Relaxed structures from a DFT study of CH4 adsorbed on a free monolayer of WS2

They can include metastable forms and reference structures, such as a clean host or a free molecule. Learned potentials proposed many of the starting structures, and made any amorphous part.

A slab (CH4S32W16), relaxed in r2SCAN+rVV10 with the first atom held:
53
Lattice="12.6823 0 0 -6.3411 10.9832 0 0 0 20" pbc="T T F"
S 1.585 0.915 5
S 4.756 0.915 5.001
S 7.926 0.915 5
S 11.097 0.915 5
S 0.001 3.66 5
S 3.171 3.66 5.001
S 6.341 3.661 5.001
S 9.511 3.66 4.999
S -1.585 6.407 4.999
S 1.585 6.406 5
S 4.756 6.406 5.001
S 7.926 6.406 5.001
S -3.17 9.152 5
S 0 9.152 4.999
S 3.171 9.152 5
S 6.341 9.152 5
W 0 1.83 6.562
W 3.17 1.83 6.563
W 6.341 1.83 6.563
W 9.512 1.83 6.562
W -1.585 4.575 6.561
W 1.585 4.576 6.563
W 4.756 4.576 6.563
W 7.927 4.576 6.563
W -3.17 7.322 6.562
W 0 7.322 6.562
W 3.171 7.322 6.563
W 6.341 7.322 6.563
W -4.756 10.067 6.562
W -1.585 10.067 6.562
W 1.586 10.068 6.561
W 4.756 10.067 6.562
S 1.585 0.914 8.125
S 4.756 0.914 8.125
S 7.927 0.914 8.124
S 11.097 0.915 8.124
S -0.001 3.661 8.124
S 3.17 3.66 8.125
S 6.342 3.66 8.125
S 9.512 3.66 8.124
S -1.585 6.405 8.123
S 1.585 6.407 8.125
S 4.756 6.407 8.125
S 7.927 6.406 8.125
S -3.171 9.152 8.124
S 0.002 9.153 8.123
S 3.17 9.152 8.124
S 6.342 9.152 8.125
H -2.355 7.615 11.096
H -0.578 7.653 11.102
H -1.5 9.172 11.077
C -1.479 8.152 11.456
H -1.484 8.168 12.544

A slab (CH4S32W16), relaxed in r2SCAN+rVV10 with the first atom held:
53
Lattice="12.6823 0 0 -6.3411 10.9832 0 0 0 20" pbc="T T F"
S 1.585 0.915 5
S 4.756 0.914 5
S 7.927 0.914 5.001
S 11.097 0.915 5.001
S 0 3.66 5.001
S 3.17 3.661 5.001
S 6.341 3.661 5
S 9.512 3.66 5.001
S -1.585 6.406 5.001
S 1.585 6.406 5.002
S 4.755 6.406 5.001
S 7.926 6.406 5
S -3.171 9.152 5
S 0 9.152 5.002
S 3.17 9.152 5.002
S 6.34 9.152 5
W 0 1.83 6.563
W 3.171 1.83 6.563
W 6.341 1.83 6.562
W 9.512 1.83 6.564
W -1.585 4.576 6.564
W 1.585 4.576 6.564
W 4.756 4.576 6.563
W 7.926 4.576 6.563
W -3.171 7.321 6.561
W -0.001 7.322 6.564
W 3.17 7.322 6.564
W 6.341 7.322 6.563
W -4.756 10.067 6.562
W -1.586 10.068 6.564
W 1.585 10.068 6.564
W 4.756 10.067 6.564
S 1.586 0.914 8.125
S 4.756 0.916 8.125
S 7.926 0.915 8.126
S 11.097 0.915 8.126
S 0 3.66 8.126
S 3.171 3.66 8.126
S 6.341 3.66 8.125
S 9.511 3.661 8.126
S -1.587 6.407 8.126
S 1.585 6.406 8.126
S 4.756 6.406 8.126
S 7.926 6.407 8.125
S -3.172 9.15 8.123
S -0.001 9.152 8.126
S 3.17 9.152 8.126
S 6.342 9.152 8.125
H -1.548 10.08 10.904
H -3.086 10.964 10.999
C -2.45 10.231 11.494
H -2.986 9.289 11.582
H -2.181 10.594 12.484

A slab (CH4S32W16), relaxed in r2SCAN+rVV10 with the first atom held:
53
Lattice="12.6823 0 0 -6.3411 10.9832 0 0 0 20" pbc="T T F"
S 1.585 0.915 5
S 4.756 0.915 5
S 7.927 0.915 5.001
S 11.097 0.915 5.001
S 0 3.661 5.001
S 3.171 3.662 5
S 6.342 3.662 5
S 9.512 3.661 5.001
S -1.585 6.407 5.001
S 1.586 6.407 5.001
S 4.756 6.407 5.001
S 7.927 6.407 5.001
S -3.17 9.153 5
S 0 9.153 5
S 3.171 9.153 5.001
S 6.341 9.153 5.001
W 0 1.831 6.563
W 3.171 1.831 6.562
W 6.341 1.831 6.562
W 9.512 1.831 6.564
W -1.585 4.576 6.564
W 1.586 4.576 6.563
W 4.756 4.576 6.563
W 7.927 4.576 6.563
W -3.17 7.322 6.563
W 0 7.322 6.562
W 3.171 7.322 6.563
W 6.342 7.322 6.563
W -4.755 10.068 6.562
W -1.585 10.068 6.564
W 1.586 10.068 6.562
W 4.756 10.068 6.563
S 1.586 0.915 8.125
S 4.756 0.917 8.124
S 7.926 0.915 8.126
S 11.097 0.915 8.126
S 0.001 3.661 8.126
S 3.171 3.661 8.125
S 6.341 3.661 8.125
S 9.512 3.661 8.126
S -1.585 6.408 8.126
S 1.586 6.407 8.125
S 4.756 6.407 8.125
S 7.927 6.407 8.126
S -3.171 9.152 8.125
S 0.001 9.152 8.124
S 3.171 9.153 8.125
S 6.342 9.153 8.125
H -1.541 9.125 11.109
H -2.429 10.664 11.11
H -0.652 10.663 11.105
C -1.54 10.151 11.472
H -1.536 10.152 12.56

A slab (CH4S32W16), relaxed in r2SCAN+rVV10 with the first atom held:
53
Lattice="12.6823 0 0 -6.3411 10.9832 0 0 0 20" pbc="T T F"
S 1.585 0.915 5
S 4.756 0.914 5.001
S 7.926 0.914 5.001
S 11.097 0.915 5.001
S 0 3.66 5.001
S 3.171 3.66 5.001
S 6.341 3.66 5.002
S 9.511 3.66 5.002
S -1.586 6.406 5.002
S 1.585 6.406 5.002
S 4.755 6.405 5.002
S 7.926 6.405 5.002
S -3.171 9.151 5.001
S 0 9.151 5.001
S 3.17 9.151 5.001
S 6.341 9.151 5
W 0 1.829 6.564
W 3.171 1.83 6.563
W 6.341 1.829 6.564
W 9.511 1.83 6.563
W -1.585 4.575 6.564
W 1.585 4.575 6.564
W 4.755 4.575 6.564
W 7.926 4.575 6.564
W -3.171 7.321 6.564
W 0 7.321 6.564
W 3.17 7.321 6.564
W 6.341 7.321 6.564
W -4.756 10.067 6.562
W -1.586 10.067 6.563
W 1.585 10.067 6.563
W 4.756 10.066 6.562
S 1.586 0.913 8.124
S 4.755 0.914 8.126
S 7.926 0.914 8.126
S 11.095 0.913 8.124
S 0 3.661 8.126
S 3.17 3.659 8.126
S 6.341 3.66 8.126
S 9.512 3.66 8.126
S -1.586 6.406 8.126
S 1.585 6.406 8.126
S 4.756 6.406 8.126
S 7.926 6.406 8.126
S -3.171 9.152 8.125
S 0 9.152 8.126
S 3.17 9.152 8.126
S 6.341 9.152 8.125
H -0.086 1.546 10.683
H 1.124 2.63 11.402
C 0.158 2.151 11.555
H -0.608 2.912 11.692
H 0.202 1.513 12.436
